Relaxed structures: PdAu2In6

Films of PdAu2In6 with (001) faces were cut to different thicknesses. Each has the bulk's composition, and bare surfaces. Indices refer to the conventional cell of the ordered crystal (Immm). On the cubic axes of the simpler crystal in which Pd and Au aren't told apart, (001) is of the type {110}. The in-plane lattice was held at the bulk's, and all atoms relaxed.

PdAu2In6 (Immm), relaxed in PBEsol (VASP):
{"group": "Immm", "cell": {"a": 4.593, "b": 6.463, "c": 13.703}, "sites": [["Au", "4i", 0, 0, 0.3336], ["In", "4h", 0, 0.2601, 0.5], ["In", "8l", 0, 0.2466, 0.163], ["Pd", "2a", 0, 0, 0]]}

The (001) surface of PdAu2In6 (Immm), 6.9 Å film, relaxed in r2SCAN (VASP):
9
Lattice="6.5031 0 0 0 4.6219 0 0 0 17.5627" pbc="T T F"
In 1.68 2.311 6.447
In 4.823 2.311 6.447
Au 0 0 6.549
In 1.716 0 8.781
In 4.787 0 8.781
Pd 3.252 2.311 8.781
Au 0 0 11.013
In 1.68 2.311 11.115
In 4.823 2.311 11.115

The (001) surface of PdAu2In6 (Immm), 6.9 Å film, relaxed in PBEsol (VASP):
9
Lattice="6.463 0 0 0 4.5931 0 0 0 17.5627" pbc="T T F"
Au 0 0 6.548
In 1.665 2.297 6.47
In 4.798 2.297 6.47
In 1.699 0 8.781
In 4.764 0 8.781
Pd 3.231 2.297 8.781
Au 0 0 11.014
In 1.665 2.297 11.093
In 4.798 2.297 11.093

The (001) surface of PdAu2In6 (Immm), 13.7 Å film, relaxed in r2SCAN (VASP):
18
Lattice="6.5031 0 0 0 4.6219 0 0 0 24.4156" pbc="T T F"
Au 0 0 6.544
In 1.658 2.311 6.455
In 4.845 2.311 6.455
In 1.714 0 8.762
In 4.789 0 8.762
Pd 3.252 2.311 8.772
In 1.633 2.311 11
In 4.87 2.311 11
Au 0 0 11.066
Au 3.252 2.311 13.35
In 1.619 0 13.415
In 4.884 0 13.415
Pd 0 0 15.643
In 1.537 2.311 15.654
In 4.966 2.311 15.654
Au 3.252 2.311 17.872
In 1.594 0 17.961
In 4.909 0 17.961

The (001) surface of PdAu2In6 (Immm), 13.7 Å film, relaxed in PBEsol (VASP):
18
Lattice="6.463 0 0 0 4.5931 0 0 0 24.4156" pbc="T T F"
In 1.641 2.297 6.5
In 4.822 2.297 6.5
Au 0 0 6.563
In 1.699 0 8.781
In 4.764 0 8.781
Pd 3.231 2.297 8.789
In 1.625 2.297 11.009
In 4.838 2.297 11.009
Au 0 0 11.07
Au 3.231 2.297 13.346
In 1.606 0 13.406
In 4.857 0 13.406
Pd 0 0 15.626
In 1.532 2.297 15.635
In 4.931 2.297 15.635
In 1.59 0 17.916
In 4.873 0 17.916
Au 3.231 2.297 17.853

The (001) surface of PdAu2In6 (Immm), 20.6 Å film, relaxed in r2SCAN (VASP):
27
Lattice="6.5031 0 0 0 4.6219 0 0 0 31.2686" pbc="T T F"
In 1.676 2.311 6.362
In 4.827 2.311 6.362
Au 0 0 6.49
In 1.711 0 8.704
In 4.792 0 8.704
Pd 3.252 2.311 8.721
Au 0 0 11
In 1.641 2.311 10.957
In 4.862 2.311 10.957
Au 3.252 2.311 13.309
In 1.601 0 13.376
In 4.902 0 13.376
Pd 0 0 15.634
In 1.568 2.311 15.634
In 4.935 2.311 15.634
In 1.601 0 17.892
In 4.902 0 17.892
Au 3.252 2.311 17.96
Au 0 0 20.268
In 1.641 2.311 20.312
In 4.862 2.311 20.312
Pd 3.252 2.311 22.548
In 1.711 0 22.565
In 4.792 0 22.565
Au 0 0 24.779
In 1.676 2.311 24.907
In 4.827 2.311 24.907

The (001) surface of PdAu2In6 (Immm), 20.6 Å film, relaxed in PBEsol (VASP):
27
Lattice="6.463 0 0 0 4.5931 0 0 0 31.2686" pbc="T T F"
In 1.656 2.297 6.455
In 4.807 2.297 6.455
Au 0 0 6.552
In 1.697 0 8.767
In 4.766 0 8.767
Pd 3.231 2.297 8.777
Au 0 0 11.049
In 1.632 2.297 11.002
In 4.831 2.297 11.002
Au 3.231 2.297 13.336
In 1.596 0 13.399
In 4.867 0 13.399
Pd 0 0 15.634
In 1.555 2.297 15.634
In 4.908 2.297 15.634
In 1.596 0 17.87
In 4.867 0 17.87
Au 3.231 2.297 17.932
Au 0 0 20.22
In 1.632 2.297 20.266
In 4.831 2.297 20.266
In 1.697 0 22.502
In 4.766 0 22.502
Pd 3.231 2.297 22.491
Au 0 0 24.717
In 1.656 2.297 24.814
In 4.807 2.297 24.814
